Relaxed structures from a DFT study of C2H4 adsorbed on Ni(111)

They can include metastable forms and reference structures, such as a clean host or a free molecule. Learned potentials proposed many of the starting structures, and made any amorphous part.

A slab (C2H4Ni64, net moment 39 μB), relaxed in rev-vdW-DF2 with the first 32 atoms held:
70
Lattice="9.8909 0 0 -4.9455 8.5658 0 0 0 22.5" pbc="T T F"
Ni 0 0 6
Ni 2.473 0 6
Ni 4.946 0 6
Ni 7.418 0 6
Ni -1.236 2.141 6
Ni 1.236 2.141 6
Ni 3.709 2.141 6
Ni 6.182 2.141 6
Ni -2.473 4.283 6
Ni 0 4.283 6
Ni 2.473 4.283 6
Ni 4.946 4.283 6
Ni -3.709 6.424 6
Ni -1.236 6.424 6
Ni 1.236 6.424 6
Ni 3.709 6.424 6
Ni 0 1.428 8.019
Ni 2.473 1.428 8.019
Ni 4.946 1.428 8.019
Ni 7.418 1.428 8.019
Ni -1.236 3.569 8.019
Ni 1.236 3.569 8.019
Ni 3.709 3.569 8.019
Ni 6.182 3.569 8.019
Ni -2.473 5.71 8.019
Ni 0 5.71 8.019
Ni 2.473 5.71 8.019
Ni 4.946 5.71 8.019
Ni -3.709 7.852 8.019
Ni -1.236 7.852 8.019
Ni 1.236 7.852 8.019
Ni 3.709 7.852 8.019
Ni 1.252 0.706 10.046
Ni 3.713 0.709 10.03
Ni 6.182 0.705 10.029
Ni 8.663 0.709 10.025
Ni 0.003 2.854 10.027
Ni 2.477 2.853 10.028
Ni 4.954 2.85 10.023
Ni 7.426 2.86 10.029
Ni -1.232 5.014 10.049
Ni 1.239 4.995 10.025
Ni 3.713 4.995 10.028
Ni 6.188 4.997 10.03
Ni -2.473 7.138 10.04
Ni -0.013 7.126 10.049
Ni 2.475 7.136 10.027
Ni 4.96 7.129 10.046
Ni 4.984 0.012 12.021
Ni 9.881 0.006 12.019
Ni -1.229 2.135 12.027
Ni 6.191 2.136 12.025
Ni 1.237 2.152 12.026
Ni 3.722 2.161 12.016
Ni 7.427 4.244 12.021
Ni 0.017 4.275 12.016
Ni 2.474 4.282 12.03
Ni 4.935 4.262 12.017
Ni 1.252 6.414 12.016
Ni 3.7 6.419 12.026
Ni 2.483 8.563 12.027
Ni 2.487 0.042 12.067
Ni -1.257 6.436 12.131
Ni 6.153 6.391 12.068
C -2.409 6.268 13.821
C -1.684 7.52 13.82
H -3.521 6.361 13.957
H -2.319 8.437 13.956
H -2.021 5.408 14.379
H -0.746 7.612 14.379

A slab (C2H4Ni64, net moment 39.1 μB), relaxed in rev-vdW-DF2 with the first 32 atoms held:
70
Lattice="9.8909 0 0 -4.9455 8.5658 0 0 0 22.5" pbc="T T F"
Ni 0 0 6
Ni 2.473 0 6
Ni 4.946 0 6
Ni 7.418 0 6
Ni -1.236 2.141 6
Ni 1.236 2.141 6
Ni 3.709 2.141 6
Ni 6.182 2.141 6
Ni -2.473 4.283 6
Ni 0 4.283 6
Ni 2.473 4.283 6
Ni 4.946 4.283 6
Ni -3.709 6.424 6
Ni -1.236 6.424 6
Ni 1.236 6.424 6
Ni 3.709 6.424 6
Ni 0 1.428 8.019
Ni 2.473 1.428 8.019
Ni 4.946 1.428 8.019
Ni 7.418 1.428 8.019
Ni -1.236 3.569 8.019
Ni 1.236 3.569 8.019
Ni 3.709 3.569 8.019
Ni 6.182 3.569 8.019
Ni -2.473 5.71 8.019
Ni 0 5.71 8.019
Ni 2.473 5.71 8.019
Ni 4.946 5.71 8.019
Ni -3.709 7.852 8.019
Ni -1.236 7.852 8.019
Ni 1.236 7.852 8.019
Ni 3.709 7.852 8.019
Ni 1.246 0.708 10.04
Ni 3.701 0.702 10.045
Ni 6.184 0.71 10.03
Ni 8.67 0.705 10.04
Ni 0.016 2.847 10.04
Ni 2.471 2.848 10.036
Ni 4.949 2.849 10.023
Ni 7.426 2.851 10.021
Ni -1.232 4.996 10.03
Ni 1.242 4.993 10.029
Ni 3.716 4.992 10.029
Ni 6.189 4.997 10.023
Ni 0.005 7.135 10.026
Ni 2.479 7.135 10.029
Ni 4.951 7.144 10.036
Ni -2.466 7.151 10.045
Ni 6.191 2.139 12.025
Ni 3.746 2.157 12.004
Ni 8.633 2.154 12.008
Ni -2.466 4.277 12.025
Ni 0.008 4.284 12.024
Ni 2.482 4.285 12.024
Ni 4.954 4.278 12.026
Ni -1.22 6.412 12.02
Ni 1.246 6.419 12.029
Ni 3.712 6.415 12.024
Ni 6.186 6.385 12.004
Ni 0.019 8.558 12.02
Ni 2.476 8.559 12.024
Ni 1.244 2.142 12.076
Ni -4.942 8.559 12.076
Ni -2.45 8.553 12.166
C 1.252 0.705 13.761
H 0.29 0.2 14.029
H 1.209 1.791 14.028
C 2.458 0.009 14.135
H 3.296 0.589 14.534
H -2.569 7.56 14.534

A slab (C2H4Ni64, net moment 38.8 μB), relaxed in rev-vdW-DF2 with the first 32 atoms held:
70
Lattice="9.8909 0 0 -4.9455 8.5658 0 0 0 22.5" pbc="T T F"
Ni 0 0 6
Ni 2.473 0 6
Ni 4.946 0 6
Ni 7.418 0 6
Ni -1.236 2.141 6
Ni 1.236 2.141 6
Ni 3.709 2.141 6
Ni 6.182 2.141 6
Ni -2.473 4.283 6
Ni 0 4.283 6
Ni 2.473 4.283 6
Ni 4.946 4.283 6
Ni -3.709 6.424 6
Ni -1.236 6.424 6
Ni 1.236 6.424 6
Ni 3.709 6.424 6
Ni 0 1.428 8.019
Ni 2.473 1.428 8.019
Ni 4.946 1.428 8.019
Ni 7.418 1.428 8.019
Ni -1.236 3.569 8.019
Ni 1.236 3.569 8.019
Ni 3.709 3.569 8.019
Ni 6.182 3.569 8.019
Ni -2.473 5.71 8.019
Ni 0 5.71 8.019
Ni 2.473 5.71 8.019
Ni 4.946 5.71 8.019
Ni -3.709 7.852 8.019
Ni -1.236 7.852 8.019
Ni 1.236 7.852 8.019
Ni 3.709 7.852 8.019
Ni 1.235 0.715 10.029
Ni 3.713 0.707 10.029
Ni 6.187 0.708 10.027
Ni 8.657 0.712 10.032
Ni 2.474 2.852 10.023
Ni 4.95 2.853 10.03
Ni 7.426 2.854 10.027
Ni -1.219 4.99 10.04
Ni 1.236 4.997 10.042
Ni 3.713 4.997 10.023
Ni 6.19 4.997 10.029
Ni -2.467 7.135 10.027
Ni 0.014 7.127 10.039
Ni 4.944 7.138 10.029
Ni 0.005 2.872 10.052
Ni 2.461 7.125 10.053
Ni 2.469 0.004 12.027
Ni 4.947 0.006 12.017
Ni 9.89 0 12.03
Ni -1.236 2.142 12.025
Ni 1.241 2.134 12.02
Ni 3.716 2.136 12.025
Ni 6.186 2.139 12.026
Ni 2.499 4.268 11.997
Ni 4.954 4.28 12.025
Ni 7.414 4.279 12.017
Ni -1.262 6.439 12.002
Ni 3.717 6.424 12.02
Ni 6.176 6.426 12.027
Ni 2.472 8.564 12.025
Ni 0.013 4.3 12.176
Ni 1.225 6.405 12.176
C 0.263 4.716 14.123
C 0.968 5.982 14.123
H 0.825 3.836 14.462
H -0.779 4.729 14.467
H 2.011 5.969 14.466
H 0.407 6.863 14.462

A slab (C2H4Ni64, net moment 39 μB), relaxed in rev-vdW-DF2 with the first 32 atoms held:
70
Lattice="9.8909 0 0 -4.9455 8.5658 0 0 0 22.5" pbc="T T F"
Ni 0 0 6
Ni 2.473 0 6
Ni 4.946 0 6
Ni 7.418 0 6
Ni -1.236 2.141 6
Ni 1.236 2.141 6
Ni 3.709 2.141 6
Ni 6.182 2.141 6
Ni -2.473 4.283 6
Ni 0 4.283 6
Ni 2.473 4.283 6
Ni 4.946 4.283 6
Ni -3.709 6.424 6
Ni -1.236 6.424 6
Ni 1.236 6.424 6
Ni 3.709 6.424 6
Ni 0 1.428 8.019
Ni 2.473 1.428 8.019
Ni 4.946 1.428 8.019
Ni 7.418 1.428 8.019
Ni -1.236 3.569 8.019
Ni 1.236 3.569 8.019
Ni 3.709 3.569 8.019
Ni 6.182 3.569 8.019
Ni -2.473 5.71 8.019
Ni 0 5.71 8.019
Ni 2.473 5.71 8.019
Ni 4.946 5.71 8.019
Ni -3.709 7.852 8.019
Ni -1.236 7.852 8.019
Ni 1.236 7.852 8.019
Ni 3.709 7.852 8.019
Ni 1.238 0.708 10.022
Ni 3.714 0.711 10.03
Ni 6.19 0.709 10.022
Ni -0.004 2.85 10.042
Ni 2.475 2.854 10.024
Ni 4.952 2.855 10.024
Ni 7.43 2.852 10.04
Ni -1.232 4.987 10.038
Ni 1.227 4.983 10.05
Ni 3.713 4.996 10.028
Ni 6.199 4.984 10.049
Ni -2.471 7.132 10.025
Ni 0.007 7.132 10.025
Ni 2.479 7.137 10.03
Ni 4.947 7.137 10.029
Ni 8.659 0.733 10.056
Ni 1.275 2.123 11.998
Ni 3.714 2.138 12.027
Ni 6.153 2.126 11.996
Ni 2.486 4.279 12.027
Ni 4.94 4.28 12.026
Ni -3.708 6.427 12.026
Ni 1.244 6.426 12.026
Ni 3.713 6.419 12.03
Ni -1.231 6.456 12.007
Ni -4.933 8.55 12.023
Ni -2.466 8.562 12.026
Ni 0.005 8.562 12.025
Ni 2.472 8.55 12.024
Ni 0.017 4.288 12.077
Ni 7.41 4.29 12.075
Ni 8.659 2.111 12.156
C -1.237 3.548 13.731
H -2.154 4.139 13.993
H -0.317 4.122 14.01
C 8.634 2.159 14.123
H -0.345 1.718 14.537
H 7.705 1.742 14.523
